Relaxed structures: Fm-3m RbCl(100) on Pm-3m CsPbF3(110)

3 cells of RbCl(100) on 2 of CsPbF3(110), with [011] along [001]; the film is strained by +3.6% and −2.3% in the plane and +0.1% along its normal. The learned potential PET-MAD placed the film on the substrate, for up to three pairs of terminations. DFT then relaxed up to 6 Å on each side of the interface, with the rest of the substrate held and the rest of the film rigid, and the same atoms of each slab alone.

The interface (18 Cl, 12 Cs, 36 F, 12 Pb and 18 Rb atoms), relaxed in r2SCAN+rVV10:
96
Lattice="4.8015 0 0 0 13.5806 0 0 0 51.2" pbc="T T F"
F 2.4 2.374 6.881
F 2.4 9.165 6.881
Pb 2.396 0.246 7.604
Pb 2.396 7.036 7.604
Cs 4.8 3.562 7.898
Cs 4.8 10.352 7.898
F 0.002 0.367 7.99
F 0.002 7.157 7.99
F 2.386 5.195 9.313
F 2.386 11.985 9.313
F 2.399 1.35 9.525
F 2.399 8.141 9.525
Cs 0.004 0.016 11.046
Pb 2.408 3.43 10.996
Cs 0.004 6.806 11.046
Pb 2.408 10.22 10.996
F 0.018 3.486 11.202
F 0.018 10.277 11.202
F 2.401 1.698 12.683
F 2.401 5.093 12.683
F 2.401 8.488 12.683
F 2.401 11.883 12.683
F 0 0 14.38
Pb 2.401 0 14.38
Cs 0 3.395 14.38
F 0 6.79 14.38
Pb 2.401 6.79 14.38
Cs 0 10.185 14.38
F 2.401 1.698 16.078
F 2.401 5.093 16.078
F 2.401 8.488 16.078
F 2.401 11.883 16.078
Cs 0 0 17.776
F 0 3.395 17.776
Pb 2.401 3.395 17.776
Cs 0 6.79 17.776
F 0 10.185 17.776
Pb 2.401 10.185 17.776
F 2.401 1.698 19.473
F 2.401 5.093 19.473
F 2.401 8.488 19.473
F 2.401 11.883 19.473
F 0.013 0.085 20.931
F 0.005 6.918 20.903
Cs 0.007 3.372 21.122
Pb 2.401 6.808 21.122
Cs 4.798 10.21 21.055
Pb 2.403 0.035 21.166
F 2.406 4.717 22.605
F 2.384 8.645 22.711
F 2.393 11.567 22.661
F 2.38 1.783 22.922
F 4.794 10.465 24.048
F 0.005 3.816 24.097
Cs 4.788 7.045 24.255
Cs 4.788 0.044 24.379
Pb 2.394 3.682 24.528
Pb 2.39 10.295 24.463
F 2.386 5.861 25.233
F 2.384 12.376 25.408
Cl 4.773 8.97 27.65
Cl 4.774 4.377 27.911
Rb 2.374 6.642 27.86
Cl 4.773 0.026 28.004
Rb 2.37 11.365 27.965
Rb 2.372 2.18 28.088
Rb 4.776 8.967 31.102
Rb 4.776 4.461 31.195
Cl 2.375 6.72 31.171
Cl 2.376 11.229 31.209
Rb 4.776 13.499 31.243
Cl 2.376 2.187 31.26
Rb 2.373 2.191 34.47
Cl 4.773 4.454 34.47
Rb 2.373 6.718 34.47
Cl 4.773 8.981 34.47
Rb 2.373 11.244 34.47
Cl 4.773 13.508 34.47
Cl 2.373 2.191 37.75
Rb 4.773 4.454 37.75
Cl 2.373 6.718 37.75
Rb 4.773 8.981 37.75
Cl 2.373 11.244 37.75
Rb 4.773 13.508 37.75
Rb 2.38 2.198 41.032
Cl 4.776 4.462 41.043
Rb 2.38 6.725 41.032
Cl 4.776 8.988 41.043
Rb 2.38 11.252 41.032
Cl 4.776 13.515 41.043
Cl 2.368 2.195 44.286
Rb 4.77 4.457 44.283
Cl 2.368 6.721 44.286
Rb 4.77 8.984 44.283
Cl 2.368 11.248 44.286
Rb 4.77 13.511 44.283

The strained slab of Fm-3m RbCl(100) alone (18 Cl and 18 Rb atoms), relaxed in r2SCAN+rVV10:
36
Lattice="4.8015 0 0 0 13.5806 0 0 0 30.24" pbc="T T F"
Cl 4.771 4.457 6.947
Rb 2.37 6.717 6.948
Cl 4.774 8.98 6.944
Cl 4.775 13.509 6.942
Rb 2.373 2.188 6.954
Rb 2.376 11.243 6.952
Cl 2.375 2.201 10.191
Rb 4.783 4.466 10.199
Cl 2.376 6.729 10.195
Rb 4.777 8.993 10.196
Cl 2.375 11.257 10.194
Rb 4.777 13.517 10.193
Rb 2.37 2.193 13.482
Cl 4.771 4.457 13.482
Rb 2.37 6.72 13.482
Cl 4.771 8.983 13.482
Rb 2.37 11.247 13.482
Cl 4.771 13.51 13.482
Cl 2.37 2.193 16.762
Rb 4.771 4.457 16.762
Cl 2.37 6.72 16.762
Rb 4.771 8.983 16.762
Cl 2.37 11.247 16.762
Rb 4.771 13.51 16.762
Rb 2.378 2.201 20.044
Rb 2.378 6.728 20.044
Rb 2.378 11.255 20.044
Cl 4.774 4.464 20.056
Cl 4.774 8.991 20.056
Cl 4.774 13.518 20.056
Cl 2.365 2.197 23.298
Rb 4.768 4.46 23.295
Cl 2.365 6.724 23.298
Rb 4.768 8.986 23.295
Cl 2.365 11.251 23.298
Rb 4.768 13.513 23.295
